Relaxed structures: F-43m GaP(110) on Amm2 BaTiO3(100)

3 cells of GaP(110) on 4 of BaTiO3(100), with [001] along [010]; the film is strained by +4.3% and −1.4% in the plane and −1.1% along its normal. The learned potential PET-MAD placed the film on the substrate, for up to three pairs of terminations. DFT then relaxed up to 6 Å on each side of the interface, with the rest of the substrate held and the rest of the film rigid, and the same atoms of each slab alone.

The interface (20 Ba, 30 Ga, 60 O, 30 P and 20 Ti atoms), relaxed in r2SCAN+rVV10:
160
Lattice="-4.0028 4.0134 0 -8.0479 -8.0268 0 0 0 51.2" pbc="T T F"
O -9.994 -5.962 6.89
O -5.98 -5.962 6.89
Ba -12.046 -4.016 6.937
Ba -8.033 -4.016 6.937
O -5.97 -1.949 6.89
O -1.956 -1.949 6.89
Ba -8.022 -0.003 6.937
Ba -4.009 -0.003 6.937
O -7.977 -5.98 8.796
O -10.003 -3.945 8.796
O -5.99 -3.945 8.796
Ti -10.067 -2.04 8.782
O -7.966 -1.967 8.796
Ti -6.053 -2.04 8.782
O -3.953 -1.967 8.796
O -5.979 0.068 8.796
O -1.966 0.068 8.796
Ti -6.043 1.973 8.782
O -3.942 2.046 8.796
Ti -2.029 1.973 8.782
O -9.995 -5.965 10.825
O -5.981 -5.965 10.825
Ba -12.045 -4.01 10.833
Ba -8.031 -4.01 10.833
O -5.971 -1.951 10.825
O -1.958 -1.951 10.825
Ba -8.021 0.003 10.833
Ba -4.007 0.003 10.833
Ti -6.077 -6.061 12.795
O -7.961 -5.971 12.795
O -9.995 -3.932 12.795
O -5.982 -3.932 12.795
O -7.95 -1.958 12.795
Ti -6.067 -2.048 12.795
O -3.937 -1.958 12.795
Ti -2.053 -2.048 12.795
O -5.971 0.081 12.795
O -1.958 0.081 12.795
Ti -2.043 1.965 12.795
O -3.927 2.055 12.795
Ba -8.043 -8.021 14.781
O -9.994 -5.965 14.781
O -5.981 -5.965 14.781
Ba -8.032 -4.008 14.781
Ba -4.019 -4.008 14.781
O -5.97 -1.952 14.781
O -1.957 -1.952 14.781
Ba -4.008 0.005 14.781
Ti -6.077 -6.061 16.766
O -7.961 -5.971 16.766
O -9.995 -3.932 16.766
O -5.982 -3.932 16.766
O -7.95 -1.958 16.766
Ti -6.067 -2.048 16.766
O -3.937 -1.958 16.766
Ti -2.053 -2.048 16.766
O -5.971 0.081 16.766
O -1.958 0.081 16.766
Ti -2.043 1.965 16.766
O -3.927 2.055 16.766
Ba -8.043 -8.021 18.752
O -9.994 -5.965 18.752
O -5.981 -5.965 18.752
Ba -8.032 -4.008 18.752
Ba -4.019 -4.008 18.752
O -5.97 -1.952 18.752
O -1.957 -1.952 18.752
Ba -4.008 0.005 18.752
O -7.952 -5.99 20.748
O -9.994 -3.954 20.682
Ti -10.082 -2.084 20.69
O -7.963 -1.951 20.692
Ti -2.067 -2.02 20.705
O -3.901 -1.908 20.744
O -5.962 0.147 20.733
O -5.983 -3.936 20.768
Ti -6.086 -2.049 20.768
O -1.942 0.082 20.811
Ti -2.04 1.96 20.77
O -3.92 2.058 20.771
O -5.972 -1.853 22.618
Ba -8.039 -4 22.666
Ba -3.972 -3.952 22.683
O -9.918 -2.133 22.67
O -10.014 -5.898 22.768
Ba -4.079 0.118 22.821
Ba -3.972 3.914 22.819
O -6.002 2.006 22.965
O -7.866 -5.963 24.447
O -6.013 -3.997 24.398
Ti -6.027 -5.899 24.506
O -7.864 -1.78 24.515
O -4.22 -1.864 24.584
Ti -6.148 -2.238 24.74
O -1.847 0.048 24.672
Ti -9.79 -6.208 24.772
Ti -2.454 -1.841 24.882
O -3.477 2.259 25.231
O -9.669 -3.393 25.419
O -6.109 0.5 25.497
Ga -8.763 -3.469 27.104
P -6.493 -2.737 27.121
P -3.529 -0.462 27.11
P -9.062 -5.753 27.19
Ga -5.85 -0.429 27.208
Ga -3.299 1.871 27.173
Ga -5.373 -3.91 28.876
P -9.737 -2.253 28.896
Ga -8.028 -6.722 29.005
P -7.04 0.452 29.005
P -4.361 3.004 28.96
Ga -2.69 -1.255 29.089
Ga -8.709 -3.268 30.821
P -6.359 -2.971 30.838
P -9.036 -5.631 30.86
Ga -6.045 -0.633 30.866
P -3.711 -0.256 30.927
Ga -3.323 2.06 30.867
Ga -8.048 -6.634 32.76
Ga -5.365 -3.958 32.76
P -9.707 -2.288 32.76
Ga -2.683 -1.282 32.76
P -7.024 0.388 32.76
P -4.341 3.063 32.76
P -9.046 -5.632 34.66
Ga -8.708 -3.289 34.66
P -6.364 -2.957 34.66
Ga -6.025 -0.614 34.66
P -3.681 -0.281 34.66
Ga -3.343 2.062 34.66
Ga -8.048 -6.634 36.56
Ga -5.365 -3.958 36.56
P -9.707 -2.288 36.56
Ga -2.683 -1.282 36.56
P -7.024 0.388 36.56
P -4.341 3.063 36.56
P -9.046 -5.632 38.461
Ga -8.708 -3.289 38.46
P -6.364 -2.957 38.461
Ga -6.025 -0.614 38.46
P -3.681 -0.281 38.461
Ga -3.343 2.062 38.46
Ga -8.036 -6.641 40.337
Ga -5.353 -3.965 40.337
Ga -2.671 -1.29 40.337
P -9.689 -2.302 40.37
P -7.007 0.374 40.37
P -4.324 3.049 40.37
P -9.05 -5.625 42.248
P -6.367 -2.949 42.248
P -3.684 -0.274 42.248
Ga -8.704 -3.288 42.322
Ga -6.021 -0.612 42.322
Ga -3.338 2.064 42.322
Ga -7.774 -6.902 43.718
Ga -5.091 -4.227 43.718
Ga -2.409 -1.551 43.718
P -9.614 -2.375 44.321
P -6.931 0.3 44.321
P -4.248 2.976 44.321

The strained slab of F-43m GaP(110) alone (30 Ga and 30 P atoms), relaxed in r2SCAN+rVV10:
60
Lattice="-4.0028 4.0134 0 -8.0479 -8.0268 0 0 0 30.72" pbc="T T F"
P -3.606 -0.342 6.649
P -8.972 -5.693 6.652
P -6.289 -3.018 6.65
Ga -8.452 -3.532 7.255
Ga -5.769 -0.858 7.253
Ga -3.088 1.819 7.255
Ga -2.696 -1.255 8.649
Ga -8.061 -6.606 8.652
Ga -5.378 -3.931 8.65
P -9.727 -2.253 8.725
P -7.043 0.421 8.724
P -4.361 3.098 8.725
P -9.047 -5.619 10.604
Ga -8.713 -3.271 10.635
P -6.364 -2.946 10.603
Ga -6.029 -0.597 10.635
P -3.681 -0.269 10.602
Ga -3.347 2.08 10.635
Ga -8.065 -6.609 12.511
Ga -5.383 -3.934 12.511
P -9.724 -2.263 12.511
Ga -2.7 -1.258 12.511
P -7.041 0.412 12.511
P -4.359 3.088 12.511
P -9.064 -5.608 14.411
Ga -8.725 -3.265 14.411
P -6.381 -2.932 14.411
Ga -6.043 -0.589 14.411
P -3.699 -0.257 14.411
Ga -3.36 2.086 14.411
Ga -8.065 -6.609 16.311
Ga -5.383 -3.934 16.311
P -9.724 -2.263 16.311
Ga -2.7 -1.258 16.311
P -7.041 0.412 16.311
P -4.359 3.088 16.311
P -9.064 -5.608 18.212
Ga -8.725 -3.265 18.211
P -6.381 -2.932 18.212
Ga -6.043 -0.589 18.211
P -3.699 -0.257 18.212
Ga -3.36 2.086 18.211
Ga -8.053 -6.617 20.088
Ga -5.37 -3.941 20.088
P -9.707 -2.277 20.12
Ga -2.688 -1.265 20.088
P -7.024 0.398 20.12
P -4.341 3.074 20.12
P -9.067 -5.6 21.998
P -6.384 -2.925 21.998
P -3.701 -0.249 21.998
Ga -8.721 -3.263 22.073
Ga -6.038 -0.588 22.073
Ga -3.356 2.088 22.073
Ga -7.791 -6.878 23.468
Ga -5.108 -4.202 23.468
Ga -2.426 -1.527 23.468
P -9.631 -2.351 24.071
P -6.948 0.325 24.071
P -4.266 3 24.071

The interface (20 Ba, 30 Ga, 60 O, 30 P and 20 Ti atoms), relaxed in r2SCAN+rVV10:
160
Lattice="-4.0028 4.0134 0 -8.0479 -8.0268 0 0 0 51.84" pbc="T T F"
O -7.891 -5.929 6.725
O -9.95 -3.867 6.726
O -5.936 -3.867 6.726
O -7.88 -1.916 6.725
O -3.867 -1.916 6.725
O -5.926 0.146 6.726
O -1.912 0.146 6.726
O -3.857 2.097 6.725
Ti -10.095 -2.063 6.846
Ti -6.081 -2.063 6.846
Ti -6.071 1.95 6.846
Ti -2.057 1.95 6.846
Ba -12.042 -4.007 8.643
Ba -8.029 -4.007 8.643
Ba -8.018 0.006 8.643
Ba -4.005 0.006 8.643
O -9.987 -5.959 8.725
O -9.976 -1.945 8.725
O -5.963 -1.945 8.725
O -5.952 2.068 8.725
Ti -6.096 -6.079 10.727
O -7.94 -5.962 10.711
O -9.984 -3.913 10.712
O -5.971 -3.913 10.712
Ti -6.086 -2.066 10.727
Ti -2.073 -2.066 10.727
O -7.929 -1.949 10.711
O -3.916 -1.949 10.711
O -5.96 0.1 10.712
O -1.947 0.1 10.712
Ti -2.062 1.947 10.727
O -3.906 2.064 10.711
Ba -8.043 -8.021 12.692
O -9.994 -5.965 12.692
O -5.981 -5.965 12.692
Ba -8.032 -4.008 12.692
Ba -4.019 -4.008 12.692
O -5.97 -1.952 12.692
O -1.957 -1.952 12.692
Ba -4.008 0.005 12.692
Ti -6.077 -6.061 14.678
O -7.961 -5.971 14.678
O -9.995 -3.932 14.678
O -5.982 -3.932 14.678
O -7.95 -1.958 14.678
Ti -6.067 -2.048 14.678
O -3.937 -1.958 14.678
Ti -2.053 -2.048 14.678
O -5.971 0.081 14.678
O -1.958 0.081 14.678
Ti -2.043 1.965 14.678
O -3.927 2.055 14.678
Ba -8.043 -8.021 16.664
O -9.994 -5.965 16.664
O -5.981 -5.965 16.664
Ba -8.032 -4.008 16.664
Ba -4.019 -4.008 16.664
O -5.97 -1.952 16.664
O -1.957 -1.952 16.664
Ba -4.008 0.005 16.664
Ti -6.077 -6.061 18.65
O -7.961 -5.971 18.65
O -9.995 -3.932 18.65
O -5.982 -3.932 18.65
O -7.95 -1.958 18.65
Ti -6.067 -2.048 18.65
O -3.937 -1.958 18.65
Ti -2.053 -2.048 18.65
O -5.971 0.081 18.65
O -1.958 0.081 18.65
Ti -2.043 1.965 18.65
O -3.927 2.055 18.65
O -9.997 -5.965 20.613
Ba -12.041 -4.007 20.618
Ba -8.034 -4.005 20.62
O -9.988 -1.96 20.617
O -5.973 -1.951 20.603
Ba -8.019 0.006 20.611
Ba -4.006 0.011 20.618
O -5.956 2.06 20.613
O -7.975 -5.978 22.645
O -5.99 -3.954 22.622
O -7.967 -1.965 22.647
O -3.948 -1.964 22.619
O -5.976 0.07 22.644
O -1.96 0.061 22.641
Ti -6.069 -6.035 22.672
O -10.002 -3.942 22.665
Ti -6.052 -2.037 22.663
Ti -2.047 -2.027 22.666
Ti -2.022 1.974 22.68
O -3.941 2.05 22.661
O -9.977 -5.986 24.548
Ba -12.037 -4.025 24.524
Ba -8.045 -3.998 24.549
Ba -4.017 -4.007 24.493
O -5.94 -1.976 24.524
Ba -4.021 0.01 24.542
O -5.992 -5.934 24.572
O -1.993 -1.946 24.566
P -9.822 -3.647 27.707
P -7.136 -0.963 27.714
P -4.444 1.717 27.709
Ga -9.311 -1.478 28.281
Ga -6.611 1.208 28.291
Ga -3.92 3.862 28.36
Ga -8.914 -4.552 29.705
Ga -6.227 -1.874 29.706
Ga -3.541 0.806 29.707
P -6.575 -4.213 29.759
P -3.886 -1.533 29.762
P -1.2 1.134 29.79
Ga -5.553 -5.232 31.676
P -9.886 -3.566 31.656
Ga -2.87 -2.558 31.678
P -7.208 -0.891 31.653
Ga -0.18 0.111 31.695
P -4.525 1.781 31.657
Ga -8.902 -4.558 33.567
P -6.558 -4.225 33.567
Ga -6.219 -1.882 33.567
P -3.875 -1.55 33.567
Ga -3.537 0.793 33.567
P -1.192 1.126 33.567
Ga -5.559 -5.227 35.467
P -9.9 -3.556 35.467
Ga -2.876 -2.551 35.467
P -7.218 -0.881 35.467
Ga -0.194 0.125 35.467
P -4.535 1.795 35.467
Ga -8.902 -4.558 37.367
P -6.558 -4.225 37.367
Ga -6.219 -1.882 37.367
P -3.875 -1.55 37.367
Ga -3.537 0.793 37.367
P -1.192 1.126 37.367
Ga -5.559 -5.227 39.267
P -9.9 -3.556 39.267
Ga -2.876 -2.551 39.267
P -7.218 -0.881 39.267
Ga -0.194 0.125 39.267
P -4.535 1.795 39.267
Ga -8.89 -4.565 41.143
Ga -6.207 -1.89 41.143
Ga -3.524 0.786 41.143
P -6.54 -4.239 41.176
P -3.858 -1.564 41.176
P -1.175 1.112 41.176
Ga -5.555 -5.225 43.129
P -9.903 -3.549 43.054
Ga -2.872 -2.549 43.129
P -7.221 -0.873 43.054
Ga -0.189 0.126 43.129
P -4.538 1.802 43.054
Ga -8.628 -4.827 44.524
Ga -5.945 -2.151 44.524
Ga -3.262 0.525 44.524
P -6.465 -4.313 45.127
P -3.782 -1.637 45.127
P -1.099 1.038 45.127
